Relaxed point defects in ScAl3N4 (Cm)

Each is one defect in a periodic cell, named by the atoms that it adds and removes. Nearby atoms may have rearranged, and its site needn't be the most stable one. Unless it was free, the lattice is the bulk crystal's, which may come from another functional.

One interstitial Cu atom (Al27CuN36Sc9, charge +1), loosely relaxed in r2SCAN:
73
Lattice="0 -9.6155 0 8.8607 0 4.8887 -8.4851 -4.8078 4.9062" pbc="T T T"
Sc 0.08 -9.612 0.055
N -0.174 -7.93 1.161
N -0.094 -1.647 1.197
N 0.051 -4.809 1.271
N 2.64 -6.411 1.469
Cu 3.597 -8.8 1.991
Al 1.46 -7.915 2.013
Al 1.622 -1.604 1.997
Al 1.734 -4.783 2.076
Al -1.406 -4.799 2.423
Al -1.424 -11.219 2.467
Al -1.476 -7.992 2.453
N -1.296 -9.6 3.431
N 4.643 -8.028 3.424
N 4.492 -4.808 3.416
N -1.329 -6.393 3.452
N -1.304 -3.205 3.455
N 4.675 -1.703 3.544
N -4.574 -12.837 3.917
N 1.234 -11.194 3.855
N -4.546 -9.609 3.916
N 1.188 -7.988 3.872
N -4.581 -6.381 3.893
N 1.238 -4.796 3.921
N 7 -0.031 3.901
Al -5.56 -4.805 4.294
Al -5.457 -11.211 4.428
Al 0.322 -9.603 4.414
Al -5.446 -8.003 4.424
Al 0.307 -6.396 4.424
Al 6.116 -4.812 4.416
Al 0.335 -3.183 4.405
Al 6.239 -7.936 4.549
Al 6.256 -1.76 4.622
Sc 3.067 -8.021 4.828
Sc 3.084 -1.592 4.847
Sc -2.721 -9.602 4.915
Sc -8.445 -8.052 4.915
Sc -2.758 -6.385 4.934
Sc 3.063 -4.795 4.917
Sc -2.731 -3.236 4.936
N -6.326 -14.397 6.054
N -2.657 -11.218 6.114
N 3.122 -9.605 6.073
N -2.656 -7.999 6.14
N 3.138 -6.441 6.071
N 3.146 -3.167 6.101
N -2.447 -4.821 6.157
N 0.014 -12.76 6.326
N -0.026 -9.613 6.34
N 0.015 -6.459 6.337
N 5.741 -4.804 6.345
N 5.744 -11.225 6.44
N -5.821 -7.974 6.375
N 5.712 -8.007 6.386
Al -0.964 -11.203 6.921
Al 4.781 -9.614 6.949
Al -0.956 -8.023 6.942
Al 4.792 -6.402 6.936
Al -0.707 -4.802 6.916
Al 4.802 -3.207 6.959
Al 1.707 -6.459 7.246
Al 1.703 -12.764 7.25
Al -4.059 -11.182 7.309
Al 1.699 -9.61 7.27
Al -4.08 -8.005 7.323
Al -3.114 -4.949 7.826
N 1.689 -4.805 8.156
N 1.808 -11.201 8.298
N 1.82 -8.02 8.294
N -1.453 -11.191 8.781
N -1.389 -8.081 8.816
Sc 0.356 -11.144 9.762

One interstitial Cu atom (Al27CuN36Sc9, charge +3, atomic moments summing to 1.7 μB), loosely relaxed in r2SCAN:
73
Lattice="0 -9.6155 0 8.8607 0 4.8887 -8.4851 -4.8078 4.9062" pbc="T T T"
Sc 0.001 -9.61 0.016
Sc 0 -3.24 0.016
N 0.052 -1.617 1.201
N 0.104 -7.959 1.282
N 0.104 -4.892 1.282
Al 1.951 -8.172 2.003
Al 1.95 -4.678 2.004
Al 1.747 -1.617 2.015
Al -1.481 -8.103 2.372
Al -1.481 -4.747 2.372
Al -1.41 -1.617 2.374
Cu 0.531 -6.426 2.455
N -1.293 -9.638 3.389
N 4.459 -8.043 3.368
N -1.204 -6.425 3.385
N 4.46 -4.805 3.368
N -1.292 -3.212 3.389
N 4.533 -1.617 3.419
N -4.547 -9.632 3.888
N 7.039 -9.607 3.91
N 1.23 -7.96 3.85
N -4.511 -6.424 3.859
N 1.231 -4.886 3.851
N -4.546 -3.216 3.887
N 7.038 -3.24 3.911
N 1.249 -1.615 3.861
Al -5.454 -11.233 4.365
Al 0.31 -9.648 4.391
Al -5.42 -8.017 4.38
Al 6.086 -8.035 4.377
Al -5.421 -4.832 4.379
Al 6.087 -4.814 4.377
Al 0.312 -3.199 4.391
Al 6.136 -1.616 4.426
Al 0.383 -6.423 4.71
Sc -2.728 -9.628 4.896
Sc 3.088 -8.03 4.906
Sc -2.7 -6.425 4.885
Sc 3.089 -4.817 4.906
Sc -2.728 -3.221 4.895
Sc 3.078 -1.616 4.883
N -2.668 -11.233 6.099
N 3.113 -9.626 6.1
N -2.63 -8.009 6.104
N 3.079 -6.424 6.112
N -2.631 -4.841 6.103
N 3.113 -3.223 6.1
N -0.032 -9.62 6.318
N -5.744 -7.957 6.314
N 5.727 -8.024 6.311
N -5.743 -4.893 6.313
N 5.727 -4.825 6.311
N -0.032 -3.229 6.317
N 5.742 -1.616 6.336
N -5.832 -11.233 6.361
N -0.034 -6.424 6.479
Al -0.974 -11.233 6.889
Al 4.794 -9.645 6.921
Al 4.787 -6.424 6.903
Al 4.795 -3.203 6.921
Al -0.974 -8.048 6.97
Al -0.974 -4.8 6.968
Al -4.052 -11.232 7.308
Al 1.681 -9.621 7.27
Al -4.04 -7.984 7.293
Al -4.04 -4.865 7.293
Al 1.681 -3.229 7.269
Al 1.704 -6.425 7.366
N 1.779 -11.233 8.275
N 1.79 -8.042 8.33
N 1.79 -4.808 8.329
N -1.507 -11.232 8.75
Sc 0.314 -11.232 9.659

One interstitial Cu atom (Al27CuN36Sc9, charge -1), loosely relaxed in r2SCAN:
73
Lattice="0 -9.6155 0 8.8607 0 4.8887 -8.4851 -4.8078 4.9062" pbc="T T T"
Sc 0.086 -6.414 0.05
N -0.165 -8.109 1.17
N -0.164 -4.72 1.169
N 0.058 -1.606 1.302
Al 1.535 -8.1 1.968
Al 1.535 -4.723 1.969
Al 1.749 -1.605 2.092
Al -1.424 -11.22 2.427
Al -1.438 -8.044 2.489
Al -1.439 -4.782 2.487
Cu 2.991 -6.412 2.633
Al 5.172 -6.413 2.98
N -1.287 -6.412 3.43
N 4.506 -1.605 3.394
N -1.342 -9.652 3.482
N -1.343 -3.175 3.479
N 4.798 -8.212 3.565
N 4.798 -4.616 3.561
N 1.143 -8.056 3.845
N 1.143 -4.766 3.845
N -4.574 -12.794 3.898
N 1.243 -11.219 3.935
N -4.575 -9.646 3.897
N -4.534 -6.411 3.931
N 6.978 -6.412 3.918
Al -5.574 -11.221 4.275
Al 0.304 -9.631 4.43
Al -5.436 -8.022 4.421
Al 0.338 -6.411 4.397
Al -5.436 -4.802 4.421
Al 0.304 -3.191 4.429
Al 6.132 -1.604 4.396
Al 6.315 -8.148 4.606
Al 6.312 -4.677 4.604
Sc 3.121 -7.927 4.739
Sc 3.122 -4.894 4.739
Sc 3.089 -11.22 4.917
Sc -8.441 -7.942 4.896
Sc -2.707 -6.413 4.91
Sc -8.44 -4.885 4.895
Sc -2.766 -12.775 4.975
Sc -2.769 -9.667 4.975
N -6.445 -11.221 5.927
N 3.135 -9.569 6.063
N -2.64 -8.015 6.116
N 3.157 -6.411 6.108
N -2.639 -4.812 6.118
N 3.136 -3.254 6.065
N -2.513 -11.222 6.222
N -0.01 -9.577 6.341
N -0.005 -6.413 6.33
N -0.008 -3.247 6.341
N 5.736 -1.603 6.328
N -5.827 -14.416 6.367
N -5.827 -8.024 6.366
N 5.757 -8.022 6.447
N 5.757 -4.8 6.446
Al 4.781 -9.606 6.928
Al -0.946 -8 6.931
Al -0.945 -4.824 6.932
Al 4.781 -3.217 6.929
Al -0.784 -11.221 6.968
Al 4.803 -6.412 6.955
Al 1.705 -9.567 7.218
Al 1.706 -3.257 7.219
Al -4.046 -8.015 7.328
Al 1.729 -6.413 7.256
Al -4.046 -4.811 7.328
N 1.676 -11.219 8.118
N 1.832 -8.007 8.289
N 1.834 -4.819 8.288
N -1.346 -7.931 8.797
N -1.345 -4.893 8.797

One interstitial Cu atom (Al60CuN80Sc20, charge +2, atomic moments summing to 0.9 μB), relaxed in r2SCAN:
161
Lattice="-0.3756 -8.0129 -9.7949 0.3756 -8.0129 9.7949 -11.5639 -6.4103 0.0116" pbc="T T T"
Sc -11.923 -14.393 -9.748
N -6.06 -11.215 -8.572
N -3.458 -9.606 -8.33
Al -9.977 -12.904 -7.782
Al -4.385 -11.219 -7.75
Al -7.467 -11.217 -7.387
Al -1.75 -9.622 -7.39
N -7.446 -12.83 -6.39
N -1.642 -11.214 -6.379
N -7.447 -9.604 -6.389
N -1.653 -8.017 -6.373
N -10.675 -16.007 -5.887
N -10.699 -12.745 -5.914
N -4.913 -11.216 -5.9
N -4.9 -8.012 -5.891
Al -11.585 -17.626 -5.369
Al -11.604 -14.429 -5.368
Al -5.806 -12.825 -5.379
Al -5.809 -9.613 -5.378
Al -11.603 -11.21 -5.07
Sc -8.848 -16.024 -4.88
Sc -8.841 -12.814 -4.866
Sc -3.084 -11.213 -4.895
Sc -8.837 -9.618 -4.86
Sc -3.084 -8.016 -4.865
N -8.797 -17.621 -3.662
N -8.815 -14.416 -3.661
N -3.03 -12.818 -3.683
N -3.017 -9.62 -3.658
N -8.81 -8.017 -3.658
N -8.827 -11.218 -3.647
N -3.015 -6.416 -3.644
N -6.192 -12.817 -3.455
N -6.19 -9.619 -3.454
N -6.175 -16.022 -3.445
N -0.39 -11.215 -3.448
N -0.392 -8.001 -3.447
N -6.169 -6.415 -3.439
N -0.398 -4.807 -3.289
Al -7.113 -14.422 -2.856
Al -1.341 -12.819 -2.89
Al -7.11 -8.014 -2.85
Al -7.116 -11.219 -2.843
Al -1.327 -9.62 -2.847
Al -1.351 -6.433 -2.794
Al -1.349 -3.181 -2.792
Al -10.237 -17.619 -2.503
Al -4.462 -16.022 -2.496
Al -10.244 -14.42 -2.473
Al -4.469 -12.818 -2.507
Al -4.469 -9.618 -2.499
Al -10.241 -8.015 -2.472
Al -4.46 -6.417 -2.474
Al -10.207 -11.218 -2.399
N -10.117 -19.23 -1.492
N -10.148 -16.029 -1.457
N -4.357 -14.417 -1.491
N -4.367 -11.219 -1.489
N -4.344 -8.027 -1.477
N -4.342 -4.809 -1.474
N -10.13 -12.835 -1.443
N -10.128 -9.6 -1.443
N -7.594 -17.619 -1.004
N -1.795 -16.01 -0.978
N -7.598 -14.417 -1.006
N -1.839 -12.818 -1.023
N -7.615 -11.219 -0.995
N -1.798 -9.631 -0.979
N -7.591 -8.02 -1.002
N -1.824 -6.425 -0.959
N -1.82 -3.193 -0.957
Al -8.479 -19.231 -0.512
Al -8.494 -16.012 -0.506
Al -2.747 -14.424 -0.5
Al -8.507 -12.825 -0.46
Al -2.753 -11.216 -0.499
Al -8.504 -9.61 -0.46
Al -2.729 -8.027 -0.463
Al -8.488 -6.425 -0.506
Al -2.726 -4.809 -0.459
Sc -0.019 -12.824 -0.111
Sc -5.771 -17.624 0.009
Sc -5.781 -14.419 0.003
Sc -11.559 -12.833 0.045
Sc -5.793 -11.217 0.009
Sc -11.556 -9.607 0.046
Sc -5.772 -8.019 0.012
Sc -5.767 -4.811 0.014
Sc -11.55 -16.064 0.051
N -5.704 -16.019 1.225
N -11.493 -14.46 1.246
N -5.73 -12.821 1.227
N -11.496 -11.22 1.248
N -5.726 -9.62 1.233
N -11.49 -7.98 1.247
N -5.694 -6.416 1.226
N -11.45 -20.765 1.299
N -11.454 -17.71 1.307
N -8.788 -19.231 1.434
N -8.824 -15.975 1.438
N -3.1 -14.418 1.448
N -3.105 -11.22 1.448
N -8.816 -6.465 1.439
N -8.874 -12.818 1.468
N -8.874 -9.62 1.467
N -3.091 -8.025 1.464
N -3.082 -4.81 1.467
Al -9.608 -17.549 2.022
Al -4.059 -12.82 2.049
Al -4.015 -6.412 2.048
Al -4.035 -16.036 2.05
Al -9.803 -14.405 2.057
Al -9.808 -11.219 2.06
Al -4.05 -9.606 2.054
Al -9.799 -8.032 2.058
Al -7.113 -15.994 2.411
Al -1.469 -14.472 2.426
Al -7.159 -12.814 2.414
Al -1.472 -11.17 2.428
Al -7.159 -9.622 2.412
Al -1.38 -8.009 2.403
Al -7.102 -6.443 2.413
Al -1.37 -4.809 2.41
Cu -11.122 -19.242 2.493
N -7.049 -14.415 3.427
N -7.056 -11.217 3.425
N -1.275 -9.612 3.421
N -7.044 -8.025 3.426
N -1.265 -6.416 3.415
N -1.31 -12.818 3.497
N -10.316 -17.694 3.89
N -10.3 -14.439 3.908
N -4.537 -12.819 3.899
N -10.302 -11.217 3.913
N -4.514 -9.621 3.91
N -4.526 -6.412 3.9
Al -11.226 -16.018 4.427
Al -5.436 -14.423 4.427
Al -11.21 -12.822 4.425
Al -5.44 -11.213 4.424
Al -5.425 -8.019 4.424
Sc -8.476 -14.423 4.917
Sc -8.479 -11.217 4.918
Sc -2.703 -9.613 4.932
Sc -2.701 -6.414 4.903
Sc -2.761 -12.818 4.957
N -8.418 -12.825 6.133
N -2.635 -8.008 6.139
N -2.635 -11.213 6.154
N -0.014 -9.626 6.349
N -0.014 -6.411 6.347
N -5.792 -11.217 6.358
Al -6.725 -12.822 6.941
Al -6.729 -9.612 6.938
Al -0.947 -8.008 6.949
Al -9.858 -12.828 7.292
Al -4.083 -11.212 7.321
N -9.766 -14.418 8.337
N -3.965 -9.603 8.321
N -7.216 -12.828 8.794
Al -2.35 -9.603 9.332

One interstitial Li atom (Al27LiN36Sc9, charge -1), loosely relaxed in r2SCAN:
73
Lattice="0 -9.6155 0 8.8607 0 4.8887 -8.4851 -4.8078 4.9062" pbc="T T T"
N 0.049 -1.601 1.139
N 0.1 -7.961 1.337
N 0.101 -4.867 1.33
Al 1.83 -8.076 2.035
Al 1.829 -4.746 2.034
Al 1.711 -1.602 1.985
Li 0.297 -6.411 2.302
Al -1.359 -1.602 2.34
Al -1.407 -8.054 2.389
Al -1.406 -4.766 2.384
N -1.278 -9.635 3.394
N 4.496 -8.029 3.388
N -1.227 -6.409 3.427
N 4.491 -4.793 3.391
N -1.279 -3.186 3.385
N 4.494 -1.606 3.424
N -4.502 -9.606 3.902
N 1.276 -7.99 3.918
N -4.471 -6.411 3.889
N 1.276 -4.83 3.918
N -4.502 -3.211 3.908
N 7.003 -3.19 3.888
N 1.255 -1.602 3.858
N 6.996 -0.021 3.887
Al -5.42 -11.216 4.42
Al 0.347 -9.613 4.387
Al -5.409 -8 4.4
Al 6.137 -8.026 4.374
Al -5.405 -4.822 4.401
Al 6.129 -4.794 4.377
Al 0.344 -3.208 4.383
Al 6.128 -1.605 4.419
Al 0.382 -6.409 4.562
Sc 3.057 -11.221 4.913
Sc -2.686 -9.611 4.897
Sc 3.102 -8.015 4.908
Sc -2.671 -6.413 4.907
Sc 3.099 -4.802 4.916
Sc -2.681 -3.215 4.899
N -2.672 -11.22 6.087
N 3.124 -9.61 6.12
N -2.638 -8.009 6.126
N 3.15 -6.413 6.114
N -2.64 -4.82 6.126
N 3.115 -3.209 6.132
N -0.04 -9.614 6.308
N -5.771 -7.987 6.335
N 5.759 -8.015 6.328
N -5.768 -4.835 6.337
N 5.756 -4.803 6.328
N -0.05 -3.209 6.299
N 5.746 -1.602 6.343
N -5.778 -11.218 6.374
N -0.018 -6.412 6.407
Al -0.984 -11.221 6.884
Al 4.81 -9.623 6.931
Al 4.835 -6.41 6.921
Al 4.806 -3.195 6.935
Al -0.963 -8.026 6.968
Al -0.964 -4.795 6.969
Al -4.065 -11.219 7.308
Al 1.674 -9.588 7.323
Al -4.07 -7.993 7.305
Al 1.729 -6.414 7.32
Al -4.068 -4.832 7.306
Al 1.656 -3.231 7.341
N 1.892 -11.207 8.242
N 1.861 -7.981 8.296
N 1.871 -4.853 8.294
N -1.55 -11.214 8.707
Sc 0.338 -11.229 9.517
Sc 0.393 -14.272 9.756
Sc 0.392 -8.148 9.771

One interstitial Li atom (Al60LiN80Sc20, charge +1), relaxed in r2SCAN:
161
Lattice="-0.3756 -8.0129 -9.7949 0.3756 -8.0129 9.7949 -11.5639 -6.4103 0.0116" pbc="T T T"
N -6.099 -11.217 -8.569
N -3.47 -9.615 -8.346
Al -10.088 -12.901 -7.759
Al -4.409 -11.22 -7.756
Al -7.524 -11.218 -7.389
Al -1.755 -9.619 -7.4
N -7.442 -12.827 -6.389
N -1.648 -11.216 -6.39
N -7.442 -9.607 -6.388
N -1.651 -8.017 -6.384
N -10.678 -16.018 -5.892
N -10.682 -12.786 -5.905
N -4.911 -11.217 -5.905
N -4.898 -8.013 -5.899
Al -11.59 -17.628 -5.38
Al -11.59 -14.419 -5.376
Al -5.811 -12.824 -5.385
Al -5.813 -9.614 -5.384
Al -11.57 -11.218 -5.199
Sc -8.852 -16.022 -4.885
Sc -8.849 -12.819 -4.877
Sc -3.084 -11.214 -4.902
Sc -8.849 -9.616 -4.877
Sc -3.079 -8.012 -4.883
N -8.799 -17.625 -3.669
N -8.809 -14.421 -3.663
N -3.03 -12.819 -3.689
N -8.817 -11.217 -3.661
N -3.019 -9.617 -3.671
N -8.806 -8.014 -3.663
N -3.015 -6.401 -3.672
N -6.189 -12.821 -3.455
N -0.392 -11.217 -3.457
N -6.186 -9.615 -3.454
N -0.395 -8.009 -3.453
N -6.176 -16.026 -3.448
N -6.172 -6.411 -3.447
N -0.394 -4.808 -3.376
Al -7.114 -14.425 -2.855
Al -1.342 -12.82 -2.889
Al -7.117 -11.218 -2.852
Al -1.33 -9.618 -2.859
Al -7.112 -8.012 -2.854
Al -1.34 -6.423 -2.833
Al -1.338 -3.193 -2.833
Al -10.238 -17.622 -2.505
Al -4.462 -16.026 -2.501
Al -10.244 -14.42 -2.485
Al -4.467 -12.819 -2.511
Al -4.466 -9.616 -2.506
Al -10.242 -8.015 -2.485
Al -4.457 -6.409 -2.495
Al -10.223 -11.218 -2.447
N -10.12 -19.231 -1.5
N -10.143 -16.028 -1.473
N -4.359 -14.421 -1.494
N -10.135 -12.827 -1.463
N -4.364 -11.218 -1.493
N -10.134 -9.608 -1.463
N -4.348 -8.017 -1.491
N -4.349 -4.807 -1.483
N -7.602 -17.628 -0.998
N -1.808 -16.019 -0.994
N -7.603 -14.421 -1.003
N -1.841 -12.819 -1.029
N -7.613 -11.218 -0.999
N -1.809 -9.624 -0.997
N -7.598 -8.016 -1.002
N -1.823 -6.416 -0.99
N -1.821 -3.201 -0.99
Al -8.507 -19.231 -0.488
Al -8.505 -16.02 -0.498
Al -2.743 -14.425 -0.502
Al -8.512 -12.824 -0.475
Al -2.746 -11.215 -0.501
Al -8.51 -9.612 -0.474
Al -2.73 -8.019 -0.483
Al -8.502 -6.417 -0.497
Al -2.73 -4.808 -0.477
Sc -0.016 -12.82 -0.092
Sc -11.556 -22.411 0.03
Sc -5.778 -17.629 0.007
Sc -11.559 -16.051 0.028
Sc -5.783 -14.422 0.002
Sc -5.79 -11.216 0.004
Sc -11.561 -9.607 0.027
Sc -5.775 -8.014 0.004
Sc 0.001 -6.418 0.015
Sc -5.777 -4.808 0.011
N -5.713 -16.023 1.222
N -11.498 -14.445 1.235
N -5.725 -12.82 1.224
N -11.501 -11.218 1.235
N -5.725 -9.616 1.226
N -11.497 -7.991 1.236
N -5.711 -6.414 1.223
N -11.472 -20.776 1.265
N -11.472 -17.685 1.265
N -8.847 -15.989 1.442
N -3.098 -14.423 1.443
N -3.1 -11.217 1.443
N -3.094 -8.017 1.448
N -8.846 -6.447 1.442
N -8.882 -19.231 1.467
N -8.876 -12.818 1.458
N -8.876 -9.619 1.458
N -3.095 -4.808 1.452
Al -9.714 -17.548 2.036
Al -4.035 -16.034 2.041
Al -9.81 -14.407 2.049
Al -4.045 -12.82 2.037
Al -9.812 -11.218 2.048
Al -4.043 -9.608 2.043
Al -4.028 -6.412 2.04
Al -9.808 -8.029 2.051
Li -11.205 -19.231 2.389
Al -7.134 -16.007 2.405
Al -1.42 -14.461 2.395
Al -7.159 -12.816 2.404
Al -1.421 -11.178 2.395
Al -7.159 -9.62 2.405
Al -1.38 -8.011 2.395
Al -7.131 -6.429 2.405
Al -1.378 -4.808 2.396
N -7.047 -14.416 3.417
N -1.222 -12.82 3.42
N -7.05 -11.219 3.417
N -1.273 -9.611 3.412
N -7.05 -8.02 3.416
N -1.271 -6.413 3.404
N -10.305 -17.663 3.89
N -10.301 -14.432 3.902
N -4.513 -12.819 3.895
N -10.301 -11.218 3.903
N -4.516 -9.617 3.9
N -4.527 -6.413 3.894
Al -11.212 -16.031 4.418
Al -5.428 -14.421 4.417
Al -11.214 -12.822 4.415
Al -5.43 -11.217 4.416
Al -5.432 -8.017 4.416
Sc -8.476 -14.427 4.909
Sc -2.697 -12.819 4.898
Sc -8.479 -11.219 4.91
Sc -2.699 -9.616 4.914
Sc -2.703 -6.415 4.896
N -8.421 -12.826 6.126
N -2.638 -11.228 6.126
N -2.64 -8.012 6.127
N -5.796 -11.219 6.349
N -0.017 -9.62 6.342
N -0.016 -6.411 6.338
Al -6.732 -12.821 6.94
Al -6.735 -9.616 6.938
Al -0.951 -8.01 6.937
Al -9.861 -12.827 7.29
Al -4.081 -11.219 7.3
N -9.765 -14.42 8.323
N -3.973 -9.613 8.308
N -7.225 -12.821 8.798
Al -2.353 -9.612 9.313

One interstitial Mg atom (Al27MgN36Sc9, charge +2), loosely relaxed in r2SCAN:
73
Lattice="0 -9.6155 0 8.8607 0 4.8887 -8.4851 -4.8078 4.9062" pbc="T T T"
Sc -0.034 -6.454 0.025
Sc -0.034 -3.142 0.023
N 0.09 -8.119 1.207
N 0.071 -4.798 1.204
N 0.091 -1.477 1.209
Sc -1.789 -9.613 1.287
Al 1.875 -8.019 1.912
Al 1.881 -1.575 1.913
Al 1.767 -4.798 2.015
Al -1.347 -4.798 2.395
Al -0.514 -7.902 2.899
Al -0.507 -1.695 2.902
N 4.47 -7.995 3.27
N 4.467 -1.599 3.264
N -1.102 -9.608 3.443
N 4.542 -4.797 3.352
N -1.134 -6.319 3.502
N -1.127 -3.278 3.503
N -4.582 -9.606 3.821
N 1.193 -7.968 3.838
N -4.468 -6.427 3.849
N -4.467 -3.165 3.849
N 1.198 -1.629 3.838
N 1.395 -4.799 3.913
N 7.087 -9.605 3.984
Al 6.054 -7.955 4.264
Al -5.354 -4.797 4.303
Al 6.052 -1.639 4.256
Al -5.435 -11.213 4.387
Al -5.434 -7.997 4.385
Al 6.15 -4.798 4.369
Al 0.542 -9.606 4.64
Al 0.454 -6.266 4.561
Al 0.46 -3.329 4.565
Sc -2.711 -9.605 4.786
Sc 3.113 -7.969 4.832
Mg -8.179 -4.797 4.771
Sc 3.122 -1.624 4.837
Sc -2.66 -6.391 4.884
Sc 3.203 -4.798 4.914
Sc -2.658 -3.204 4.882
N -2.622 -11.179 6.043
N 2.851 -9.603 5.992
N -2.623 -8.034 6.044
N 5.526 -11.107 6.145
N 3.133 -6.431 6.083
N -2.569 -4.797 6.131
N 3.127 -3.166 6.083
N 5.54 -8.103 6.155
N -5.73 -4.795 6.249
N -5.783 -11.194 6.304
N -5.785 -8.017 6.301
N 5.782 -4.795 6.321
N 0.009 -12.815 6.406
N -0.042 -9.605 6.417
N 0.01 -6.398 6.403
Al -0.969 -11.206 6.929
Al 4.5 -9.601 6.856
Al -0.969 -8.005 6.929
Al 4.843 -6.444 6.883
Al 4.839 -3.151 6.883
Al -0.914 -4.799 7
Al -4.066 -11.174 7.215
Al -4.07 -8.038 7.213
Al -4.061 -4.795 7.201
Al 1.735 -6.409 7.304
Al 1.733 -3.188 7.306
Al 1.62 -9.606 7.374
N 1.922 -4.799 8.215
N 1.787 -11.222 8.337
N 1.786 -7.99 8.337
N -1.461 -11.213 8.765
N -1.463 -7.998 8.764

One interstitial Mg atom (Al27MgN36Sc9, charge -2), loosely relaxed in r2SCAN:
73
Lattice="0 -9.6155 0 8.8607 0 4.8887 -8.4851 -4.8078 4.9062" pbc="T T T"
Sc 0.033 -9.479 0.103
Sc 0.032 -6.55 0.101
N -1.17 -8.012 1.027
N 0.149 -4.845 1.169
N 0.149 -1.571 1.169
Al 1.86 -4.811 1.973
Al 1.86 -1.601 1.975
Mg 2.471 -8.015 2.072
Al -2.309 -8.009 2.445
Al -1.263 -4.845 2.368
Al -1.262 -1.571 2.369
Al 0.011 -8.017 2.534
N 4.489 -8.015 3.209
N -1.205 -3.208 3.348
N -0.962 -9.591 3.365
N -0.968 -6.444 3.362
N 4.633 -4.774 3.391
N 4.635 -1.641 3.39
N -4.588 -9.656 3.811
N -4.582 -6.37 3.809
N 1.348 -4.767 3.843
N 1.351 -1.648 3.845
N -4.482 -3.205 3.886
N 1.316 -8.014 3.973
Al -5.412 -11.22 4.417
Al -5.378 -8.013 4.36
Al -5.412 -4.809 4.416
Al 6.229 -4.811 4.381
Al 0.411 -3.207 4.365
Al 6.23 -1.602 4.382
Al 0.537 -9.672 4.534
Al 6.307 -8.014 4.497
Al 0.533 -6.358 4.531
Sc -2.635 -9.521 4.698
Sc -2.633 -6.508 4.703
Sc 3.151 -4.742 4.816
Sc 3.153 -1.671 4.817
Sc -8.392 -8.015 4.893
Sc 3.268 -8.013 4.93
Sc -2.639 -3.208 4.87
N -2.507 -11.169 5.986
N 2.981 -9.734 6.025
N 2.977 -6.293 6.024
N -2.506 -4.861 5.989
N -2.582 -8.016 6.072
N 5.129 -8.011 6.074
N 3.214 -3.207 6.126
N -5.525 -10.995 6.274
N -5.735 -8.014 6.306
N -5.524 -5.035 6.274
N 5.816 -4.84 6.339
N 0.059 -3.208 6.294
N 5.817 -1.571 6.34
N 0.032 -9.616 6.38
N 0.026 -6.413 6.378
Al -0.896 -11.213 6.894
Al 4.632 -9.701 6.874
Al -0.92 -8.016 6.921
Al 4.628 -6.322 6.871
Al -0.896 -4.816 6.896
Al 4.898 -3.205 6.937
Al -3.882 -11.135 7.22
Al -4.004 -8.015 7.236
Al -3.883 -4.895 7.22
Al 1.692 -9.653 7.33
Al 1.687 -6.377 7.329
Al 1.748 -3.207 7.285
N 1.799 -11.256 8.332
N 1.852 -8.014 8.271
N 1.8 -4.775 8.332
N -1.404 -11.191 8.704
N -1.402 -4.838 8.707
N -1.352 -8.014 8.797

One interstitial Mg atom (Al27MgN36Sc9, charge -4), loosely relaxed in r2SCAN:
73
Lattice="0 -9.6155 0 8.8607 0 4.8887 -8.4851 -4.8078 4.9062" pbc="T T T"
Sc 0.096 -9.581 0.083
N -0.465 -7.882 1.056
N -0.184 -1.649 1.234
N -0.121 -4.674 1.333
N 2.636 -3.076 1.493
Al 3.406 -9.131 1.961
Mg 1.421 -7.722 2.044
Al 1.615 -4.669 2.039
Al 1.556 -1.511 2.015
Al -1.491 -11.22 2.525
Al 4.438 -6.669 2.503
Al -1.537 -4.75 2.488
Al -1.505 -7.946 2.579
N 4.501 -4.869 3.365
N -1.365 -9.603 3.479
N -1.464 -3.183 3.542
N 4.852 -1.753 3.549
N -1.455 -6.322 3.553
N 5.032 -7.994 3.748
N -4.687 -12.757 3.762
N -4.68 -6.346 3.824
N 1.089 -11.199 3.855
N -4.542 -9.554 3.871
N 1.153 -4.764 3.913
N 7.122 -0.09 3.949
N 0.986 -7.946 3.995
Al -5.592 -4.74 4.238
Al -5.524 -11.122 4.303
Al 0.258 -9.574 4.435
Al -5.462 -7.976 4.418
Al 6.14 -4.838 4.392
Al 0.22 -3.163 4.438
Al 0.207 -6.365 4.492
Sc 3.105 -11.054 4.595
Sc 3.082 -8.052 4.576
Al 6.345 -1.734 4.631
Al 6.564 -7.896 4.786
Sc 3.039 -4.804 4.834
Sc -8.317 -11.05 4.95
Sc -8.468 -8.013 4.91
Sc -2.774 -9.636 4.961
Sc -2.938 -12.936 5.122
Sc -2.915 -6.232 5.096
N -6.534 -4.777 5.866
N 3.144 -3.098 5.909
N -6.23 -10.892 5.984
N 3.114 -9.57 5.998
N 3.14 -6.46 5.977
N -2.668 -7.978 6.111
N -2.649 -11.24 6.17
N -2.08 -4.805 6.231
N 0.069 -12.696 6.331
N -0.075 -9.594 6.34
N 5.678 -4.779 6.322
N 5.734 -11.179 6.43
N 0.081 -6.502 6.393
N 5.719 -7.972 6.539
Al 4.759 -9.556 6.905
Al -0.963 -7.995 6.932
Al 4.75 -6.406 6.9
Al 4.745 -3.143 6.861
Al -0.94 -11.204 6.975
Al 1.763 -12.69 7.131
Al -0.452 -4.796 7.052
Al 1.679 -9.572 7.174
Al 1.773 -6.483 7.202
Al -4.051 -8.016 7.347
Al -2.993 -4.836 7.843
N 1.622 -4.761 8.014
N 1.785 -11.15 8.143
N 1.823 -8.028 8.286
N -1.286 -11.097 8.818
N -1.365 -8.098 8.802
